Relaxed structures: amorphous Sb19Ge8S55Te18

A learned potential made each cell by melting and quenching, and DFT then relaxed it at 0 K.

A cell of the glass, with its volume free (Ge8S54Sb18Te18), relaxed in r2SCAN+rVV10:
98
Lattice="14.0762 0 0 0 14.0762 0 0 0 14.0762" pbc="T T T"
S 7.486 12.834 0.129
S 3.598 12.255 0.202
S 5.292 5.425 0.432
S 0.028 7.174 0.552
S 6.821 2.119 0.672
S 11.671 4.171 0.879
S 8.945 9.481 0.91
Te 2.262 6.296 1.134
Ge 4.448 10.442 1.132
Te 12.632 12.095 1.199
Te 1.47 3.662 1.254
S 8.769 6.126 1.547
Ge 7.886 11.287 1.667
Sb 4.89 1.011 1.798
S 2.965 9.168 2.268
Sb 6.732 4.938 2.36
Ge 10.315 4.91 2.568
S 1.29 10.256 2.666
S 5.972 10.761 2.71
S 11.981 9.532 3.008
S 4.248 2.92 3.238
S 5.629 6.945 3.276
Sb 9.516 9.226 3.308
S 9.68 2.901 3.455
S 9.088 11.675 3.505
S 6.545 0.157 3.559
S 3.164 12.994 3.704
S 11.59 6.066 3.88
Te 0.577 7.003 4.13
Sb 12.869 3.495 4.407
Sb 6.041 2.678 4.92
S 2.736 7.651 4.976
Ge 4.938 13.518 4.968
S 0.83 4.836 5.123
Ge 12.532 9.897 5.125
Sb 1.995 11.181 5.075
S 14.067 1.373 5.177
S 8.278 5.97 5.289
S 13.667 11.791 5.313
Ge 6.099 6.406 5.385
S 9.995 0.534 6.006
Sb 9.392 3.002 5.964
S 13.522 8.08 6.022
S 4.956 4.631 6.13
S 5.696 11.776 6.139
S 4.749 1.19 6.368
S 11.667 3.852 6.546
S 10.778 10.069 6.513
S 5.309 8.023 6.697
S 2.236 13.291 6.696
Sb 10.184 6.79 6.986
Sb 3.144 6.845 7.303
Sb 13.551 1.383 7.533
S 1.368 3.014 7.989
Ge 9.806 0.178 8.188
S 8.567 8.269 8.174
Te 4.334 11.828 8.19
S 0.935 13.466 8.245
S 2.137 8.853 8.376
Te 0.203 5.029 8.65
Sb 12.23 10.023 8.633
S 11.574 12.907 8.616
S 9.515 5.145 8.752
S 7.736 13.588 8.776
Sb 7.278 6.255 8.89
S 12.179 7.501 8.9
Te 4.269 3.133 9.023
S 6.643 3.031 9.324
Te 6.656 10.758 9.409
S 9.972 1.948 9.495
S 5.644 8.687 10.1
Te 3.377 0.648 10.202
S 10.566 10.171 10.435
Sb 10.257 7.658 10.563
Sb 7.89 1.123 10.658
Te 3.609 5.356 10.689
Sb 2.996 8.772 10.669
S 13.329 0.95 10.8
S 3.042 11.266 10.876
Te 12.335 12.829 11.061
Te 0.716 4.842 11.343
S 0.361 8.818 11.306
S 12.27 4.009 11.569
S 5.226 0.444 11.656
Te 7.353 6.687 11.749
Te 8.674 4.27 12.228
Sb 5.081 11.605 12.355
Te 9.575 12.936 12.709
S 11.285 7.329 12.921
Ge 11.023 5.15 13.039
Sb 13.032 1.74 13.111
Sb 5.564 3.435 13.099
S 5.178 9.312 13.444
Te 2.856 2.21 13.451
S 13.768 13.316 13.502
Te 0.591 9.299 13.582
S 12.376 10.266 13.808
Te 10.322 1.301 13.872

A cell of the glass, with its volume free (Ge8S56Sb20Te18), relaxed in r2SCAN+rVV10:
102
Lattice="14.4442 0 0 0 14.4442 0 0 0 14.4442" pbc="T T T"
Sb 1.946 4.566 0.098
S 13.494 5.96 0.146
S 14.085 9.142 0.315
S 1.511 12.081 0.516
Te 0.685 0.887 0.582
S 4.243 4.003 0.9
Sb 7.688 6.095 0.903
Ge 9.91 9.005 0.974
S 7.932 9.998 1.036
S 12.293 12.478 0.964
S 10.078 6.783 1.11
Ge 8.981 2.589 1.208
Sb 3.168 8.705 1.263
S 0.409 3.117 1.494
S 1.796 6.212 2.085
Sb 6.639 13.931 2.099
S 10.743 3.457 2.238
S 4.212 0.394 2.334
S 5.07 7.528 2.325
S 7.392 1.77 2.582
Ge 1.306 11.954 2.756
S 9.285 12.896 2.823
Sb 4.003 5.39 2.906
S 11.002 9.616 2.86
S 7.469 5.087 3.184
S 14.387 10.338 3.365
Sb 12.647 12.177 3.421
S 0.231 13.733 3.549
S 3.273 11.484 3.733
Sb 8.967 10.663 3.884
Sb 9.794 4.906 4.043
Te 13.005 6.82 4.011
Ge 4.021 13.558 4.096
S 11.569 0.489 4.358
Te 0.796 5.401 4.801
S 6.035 13.275 5.06
Sb 9.508 13.906 5.124
S 2.803 0.183 5.638
S 9.395 3.137 5.819
S 10.177 11.617 5.835
S 8.856 7.417 5.924
S 5.48 6.451 6.108
Te 12.629 8.538 6.124
Sb 11.698 2.253 6.234
S 6.554 10.083 6.18
Te 3.423 3.358 6.705
Sb 1.287 12.913 6.681
S 3.021 8.678 6.83
Te 6.04 2.489 6.885
S 14.377 0.519 7.04
S 0.189 4.545 7.004
Sb 5.31 14.228 7.27
Sb 6.972 7.974 7.408
Te 10.759 7.098 7.475
Te 3.584 6.386 7.62
S 5.261 10.867 7.58
S 10.883 0.488 7.873
S 1.668 9.513 8.013
S 7.574 13.621 8.223
S 0.645 6.027 8.371
Ge 12.902 14.193 8.524
S 11.932 3.741 8.668
S 12.968 11.948 8.869
Te 8.25 4.817 8.979
S 2.003 13.11 9.035
Ge 6.692 11.798 9.127
Te 2.327 2.623 9.158
S 11.03 11.452 9.224
Sb 3.173 11.002 9.636
S 8.123 10.218 9.731
S 8.656 2.649 9.921
Sb 13.198 5.899 10.063
S 13.61 0.567 10.474
Sb 11.023 2.784 10.645
Te 4.365 3.475 10.76
S 4.811 8.687 10.825
S 5.387 12.301 10.848
Te 5.232 0.738 10.871
Te 6.764 5.925 10.941
Te 10.081 12.968 11.014
S 0.074 7.73 11.245
S 14.251 4.109 11.466
S 2.054 10.735 11.773
Sb 6.947 9.662 11.93
S 10.888 4.966 11.968
S 8.205 7.491 12.129
S 13.568 11.773 12.221
Sb 12.45 13.946 12.391
Ge 3.588 9.325 12.575
Te 1.86 1.827 12.676
Te 8.037 0.827 12.787
Sb 12.897 7.83 13.046
Te 4.055 0.276 13.336
Sb 12.678 3.985 13.392
S 10.611 9.739 13.409
S 2.742 7.536 13.577
Te 9.004 11.622 13.605
S 6.811 13.563 14.029
S 8.069 3.981 14.164
S 4.707 10.206 14.275
S 9.899 0.989 14.376
Ge 13.884 11.329 14.385

A cell of the glass, with its volume free (Ge8S54Sb18Te18), relaxed in r2SCAN+rVV10:
98
Lattice="14.2234 0 0 0 14.2234 0 0 0 14.2234" pbc="T T T"
S 2.545 1.583 0.322
Sb 1.695 6.253 0.405
S 9.63 2.066 0.536
S 13.715 14.162 0.554
S 13.858 7.758 0.802
S 9.207 7.522 0.986
Ge 12.67 4.659 1.082
S 6.663 10.892 1.136
S 9.907 12.719 1.183
S 5.299 7.24 1.272
Sb 4.967 3.676 1.847
Sb 11.096 0.961 2.134
Ge 5.419 9.326 2.082
Te 10.431 9.256 2.104
S 3.207 9.852 2.158
S 13.08 6.557 2.279
Te 1.309 12.819 2.496
Te 13.837 10.769 2.676
S 12.207 3.28 2.804
Te 4.89 1.056 2.88
S 6.964 4.181 3.204
Sb 7.841 11.026 3.337
S 3.28 11.508 3.393
S 1.716 4.228 3.46
S 9.336 1.322 3.886
Sb 10.601 5.471 3.961
S 6.288 9.227 4.108
S 6.803 12.994 4.448
Te 12.675 13.377 4.638
Sb 6.59 2.263 4.713
S 4.511 6.238 4.797
S 1.282 7.602 4.832
Te 10.082 8.391 4.752
Ge 2.319 5.653 5.054
S 1.875 1.002 5.287
Sb 0.442 3.05 5.262
Sb 9.045 13.577 5.327
S 12.667 5.635 5.352
Te 12.324 10.132 5.914
S 9.493 4.556 5.969
Sb 3.072 8.878 5.97
S 4.625 3.015 6.142
Te 0.511 11.798 6.404
Te 11.802 0.982 6.559
S 3.934 13.011 6.655
S 1.611 4.557 6.873
Ge 5.215 6.257 6.936
Ge 11.302 5.288 7.072
S 8.028 0.751 7.157
S 6.122 10.724 7.198
S 7.242 7.165 7.258
Sb 2.583 0.602 7.552
S 5.538 4.12 7.608
S 1.511 9.841 7.695
S 3.574 7.404 7.921
Te 13.168 8.237 7.885
S 10.929 7.212 8.132
S 0.653 13.292 8.29
Ge 6.933 9.061 8.435
S 12.013 3.684 8.517
Sb 4.274 11.558 8.632
Te 11.586 13.89 8.909
Te 8.709 13.695 9.089
S 8.912 9.697 9.239
S 8.876 3.549 9.492
S 5.216 13.492 9.891
Te 1.088 2.707 10.127
S 10.765 4.103 10.084
S 5.736 8.847 10.275
S 0.712 5.034 10.367
Te 8.046 1.69 10.766
Te 12.009 9.576 10.853
Sb 2.953 5.863 11.144
Te 13.977 11.443 11.439
S 9.274 6.714 11.649
Sb 7.935 9.445 11.554
S 13.785 1.848 11.795
S 7.695 11.948 11.893
Ge 5.547 12.47 11.867
S 1.958 13.572 11.931
S 4.133 10.752 12.195
S 10.887 13.855 12.267
S 1.835 7.554 12.505
Sb 4.233 1.95 12.732
Te 7.464 5.467 12.72
S 10.474 10.151 12.728
S 3.216 4.439 13.052
Te 5.574 7.439 13.089
Ge 0.864 0.791 13.275
S 0.789 10.536 13.437
Sb 10.956 7.148 13.454
S 5.206 13.8 13.592
Sb 8.863 0.004 13.699
Sb 11.882 12.161 13.726
Sb 2.801 12.106 13.76
S 10.953 4.725 13.904
S 6.147 2.838 14.025
S 0.259 4.301 14.126

A cell of the glass, with its volume free (Ge8S56Sb20Te18), relaxed in r2SCAN+rVV10:
102
Lattice="14.3351 0 0 0 14.3351 0 0 0 14.3351" pbc="T T T"
Sb 6.985 1.388 0.038
S 5.649 5.791 0.098
S 12.623 14.076 0.102
Sb 13.902 6.24 0.24
Te 10.361 9.861 0.264
S 0.302 2.658 0.364
S 11.563 5.337 0.452
S 8.562 3.379 0.602
Te 1.825 11.498 0.771
S 4.894 2.411 0.974
S 8.587 11.237 1.17
S 8.163 7.169 1.433
Te 12.53 11.136 1.625
Sb 0.44 0.579 1.689
Sb 3.484 7.344 1.744
S 2.473 5.085 1.794
S 3.915 11.852 1.885
Sb 11.237 3.51 2.082
Sb 7.234 4.934 2.056
S 7.05 0.149 2.308
S 1.395 8.731 2.35
Sb 10.361 7.271 2.522
Sb 9.679 12.987 2.642
S 2.346 1.836 2.985
S 9.804 4.978 3.534
S 13.213 1.341 3.603
S 13.289 3.385 3.576
S 11.385 11.459 3.704
Ge 3.287 12.178 4.026
Te 7.39 1.743 4.065
Sb 2.147 4.496 4.176
S 13.66 6.639 4.229
S 1.15 12.785 4.302
Ge 1.123 7.943 4.394
S 7.956 12.379 4.409
S 9.681 8.605 4.567
S 6.566 6.7 4.664
Te 9.992 1.264 4.856
S 4.394 3.627 4.86
S 2.997 6.849 4.864
S 3.961 10.24 4.921
S 4.314 13.87 5.031
Sb 2.1 0.635 5.1
Sb 8.666 6.916 5.976
S 0.636 9.364 6.079
Te 9.162 11.45 6.197
S 7.526 3.907 6.349
Sb 5.427 5.29 6.366
S 11.628 4.645 6.483
Sb 12.903 6.752 6.631
Ge 2.688 10.005 6.731
Te 12.668 12.851 6.768
Te 10.087 13.918 7.249
S 6.706 0.449 7.332
Sb 13.61 3.453 7.374
S 7.452 8.395 7.516
S 0.47 5.606 7.667
S 14.152 14.319 7.842
Ge 7.22 2.545 8.077
S 3.872 8.707 8.134
S 2.422 11.738 8.107
Sb 3.851 1.577 8.223
S 6.049 11.504 8.424
Te 12.463 9.814 8.933
S 9.206 2.286 8.988
S 5.394 3.289 9.099
Ge 4.108 10.685 9.202
Ge 6.164 13.59 9.215
S 2.044 2.874 9.321
Sb 10.382 4.439 9.466
S 12.593 3.183 9.609
Sb 8.701 7.785 9.585
S 7.568 5.573 9.959
S 12.273 7.608 9.993
Te 10.199 10.902 9.975
S 4.203 14.288 10.034
Te 14.002 0.371 10.503
S 1.199 8.535 10.573
S 7.837 13.988 10.557
S 7.054 9.208 10.706
Te 11.183 0.274 10.859
Te 0.82 12.326 11.339
S 3.923 10.535 11.422
Ge 13.831 7.562 11.614
Sb 3.385 8.035 11.634
Te 2.001 2.608 11.727
S 10.327 3.922 11.848
S 14.116 5.457 12.227
Te 11.216 12.216 12.227
S 6.427 2.733 12.274
Sb 8.269 5.144 12.375
S 9.594 7.367 12.418
S 3.151 4.534 12.557
Sb 7.755 12.69 12.776
Te 7.63 8.586 13.016
Te 12.901 1.742 13.157
Te 2.282 13.587 13.285
S 9.055 0.282 13.567
Ge 4.993 3.832 13.611
S 13.198 8.45 13.579
S 5.719 13.715 13.66
S 2.415 8.024 13.866

A cell of the glass, with its volume free (Ge8S54Sb18Te18), relaxed in r2SCAN+rVV10:
98
Lattice="14.1592 0 0 0 14.1592 0 0 0 14.1592" pbc="T T T"
S 3.855 5.822 0.106
Te 1.108 10.842 0.221
Te 11.859 11.835 0.303
Ge 7.885 6.93 0.365
S 2.946 0.102 0.595
S 9.778 8.062 0.604
Sb 4.72 12.435 0.554
Te 14.056 4.381 0.698
S 9.924 1.178 0.896
Sb 4.865 7.932 0.939
Sb 7.131 2.388 1.326
Sb 8.754 13.133 1.308
S 6.926 10.628 1.47
Te 2.23 5.457 1.838
S 6.727 0.103 2.19
S 6.722 6.851 2.251
S 12.648 7.55 2.353
S 5.194 3.331 2.576
Te 12.564 13.296 2.551
S 3.841 11.706 2.767
S 8.905 3.169 2.945
S 13.755 3.64 2.985
Sb 10.249 7.707 2.994
Sb 1.75 2.369 3.202
S 9.937 10.111 3.176
Te 5.861 10.591 3.529
S 1.296 9.212 3.988
S 13.168 11.56 4.044
S 4.165 6.92 4.268
Ge 13.626 7.919 4.287
Te 9.526 13.497 4.445
Ge 4.871 2.369 4.55
S 4.187 0.261 4.569
S 0.516 0.815 4.696
Te 7.895 4.23 4.821
S 2.983 3.449 5.167
S 0.558 6.163 5.237
Ge 2.238 7.603 5.157
Sb 11.06 10.842 5.233
Te 7.289 12.181 5.466
Te 10.828 3.859 5.697
S 6.767 2.317 5.785
S 12.301 8.648 5.861
S 1.994 12.187 6.209
Sb 2.402 0.475 6.316
S 6.744 8.306 6.301
Te 11.232 0.981 6.438
Ge 4.9 7.133 6.391
Te 13.415 2.788 6.886
S 5.366 5.144 7.24
S 3.045 8.129 7.201
Sb 4.114 11.413 7.221
S 12.251 12.849 7.393
Te 10.577 6.443 7.581
S 9.722 8.799 7.758
S 4.839 13.57 8.186
S 8.594 5.531 8.342
S 1.961 4.061 8.364
Sb 9.193 11.926 8.602
Sb 7.533 8.256 8.709
Te 14.126 13.218 8.768
S 8.06 14.133 8.945
S 12.734 3.827 8.965
Ge 4.054 4.53 8.963
S 7.132 10.755 9.171
Te 9.77 1.636 9.329
S 3.351 10.703 9.463
S 5.221 2.759 9.601
S 12.882 8.109 9.748
Sb 1.55 6.709 10.094
Sb 0.583 3.123 10.329
Sb 4.62 12.565 10.441
S 13.049 0.237 10.546
S 3.998 6.066 10.547
S 10.437 11.595 10.789
S 2.604 13.918 11.066
S 9.342 7.858 11.266
Sb 8.884 5.328 11.355
Ge 11.554 7.403 11.378
S 11.316 5.182 11.506
S 8.977 2.342 11.59
Sb 14.034 9.585 11.611
S 0.449 5.174 11.675
S 1.907 8.271 11.918
Sb 5.331 3.455 11.963
Te 8.839 10.849 12.379
S 5.725 1.043 12.528
S 2.953 3.054 12.589
Te 13.945 12.908 12.587
Sb 10.493 0.699 12.699
Ge 3.502 0.913 12.764
S 12.38 2.402 12.829
S 12.51 8.394 13.124
S 7.955 12.996 13.071
S 6.416 7.955 13.167
S 3.355 10.736 13.45
S 8.424 4.911 13.821
Te 0.1 1.319 13.939

A cell of the glass, with its volume free (Ge8S56Sb20Te18), relaxed in r2SCAN+rVV10:
102
Lattice="14.4179 0 0 0 14.4179 0 0 0 14.4179" pbc="T T T"
Sb 14.048 4.376 0.111
Ge 6.975 2.703 0.387
Te 6.008 8.879 0.525
S 13.191 2.025 0.605
S 7.651 0.641 0.896
S 2.598 11.097 1.01
S 12.545 10.769 1.111
S 2.64 4.137 1.49
Te 6.869 11.455 1.545
Te 13.157 8.072 1.624
Ge 4.59 5.102 1.756
Sb 3.05 8.853 2.019
S 13.08 5.501 2.053
S 9.579 3.497 2.193
Te 11.016 13.733 2.234
S 6.125 3.539 2.298
S 7.17 7.771 2.369
Sb 4.018 12.112 2.682
Te 13.521 12.64 2.746
S 9.897 9.987 3.185
Sb 11.678 2.981 3.404
Sb 10.435 7.59 3.406
S 4.318 6.39 3.558
Te 0.55 8.707 3.585
S 1.846 0.009 3.896
Sb 2.038 5.351 3.899
Sb 7.515 9.739 3.869
S 4.219 9.954 3.916
S 14.287 0.424 4.084
S 11.009 0.667 4.213
Sb 8.396 4.13 4.244
S 2.075 12.501 4.689
S 7.505 1.856 4.801
S 2.929 3.237 4.895
S 5.422 13.864 5.059
S 13.975 4.115 5.198
S 8.566 7.332 5.279
S 10.62 4.025 5.387
S 11.936 7.837 5.363
Sb 10.723 11.944 5.728
S 8.499 12.972 5.655
S 2.209 7.169 6.043
Sb 1.09 2.536 6.329
S 5.421 5.28 6.388
Sb 8.96 0.816 6.495
Sb 4.022 12.426 6.476
Sb 5.178 1.367 6.633
Ge 10.121 8.201 6.631
Te 13.777 10.266 6.874
Ge 4.101 6.977 7.137
S 5.383 8.844 7.082
S 9.438 10.269 7.111
Te 13.89 12.956 7.053
Sb 13.941 5.64 7.194
S 11.571 13.277 7.683
S 3.333 14.37 7.765
S 6.684 5.149 8.007
S 1.407 4.316 8.09
S 7.058 0.817 8.195
Te 9.863 4.002 8.398
S 10.38 7.359 8.667
S 6.303 11.852 8.664
Te 12.549 3.655 8.769
S 2.768 10.547 8.862
S 3.708 6.53 9.325
S 4.276 2.739 9.391
Sb 5.12 9.758 9.36
S 0.549 7.483 9.519
Ge 5.123 4.835 9.598
Te 13.683 9.556 9.61
Sb 10.521 9.546 9.85
Sb 5.446 13.623 10.203
S 0.794 12.983 10.373
Te 2.13 2.698 10.57
S 9.387 4.853 10.607
S 8.068 9.562 10.793
Ge 2.361 11.472 10.842
Te 13.804 5.912 11.032
Te 10.897 13.706 11.181
S 13.743 1.582 11.288
Sb 7.662 3.313 11.473
S 5.993 5.16 11.564
S 4.27 12.022 11.805
S 7.206 13.71 11.973
Ge 0.691 14.385 12.122
Te 11.268 8.005 12.158
S 1.55 9.953 12.308
S 2.571 1.105 12.482
S 10.358 1.212 12.52
Te 3.612 8.705 12.471
Te 8.501 8.041 12.554
S 12.123 4.398 12.897
S 10.804 12.062 12.912
Ge 12.343 2.155 12.97
S 0.036 7.09 13.092
Sb 13.19 11.402 13.245
S 5.308 2.253 13.397
S 8.445 3.973 13.719
Te 2.414 6.47 13.682
Sb 5.775 14.262 13.903
S 14.303 13.494 13.98
S 5.181 6.262 14.39
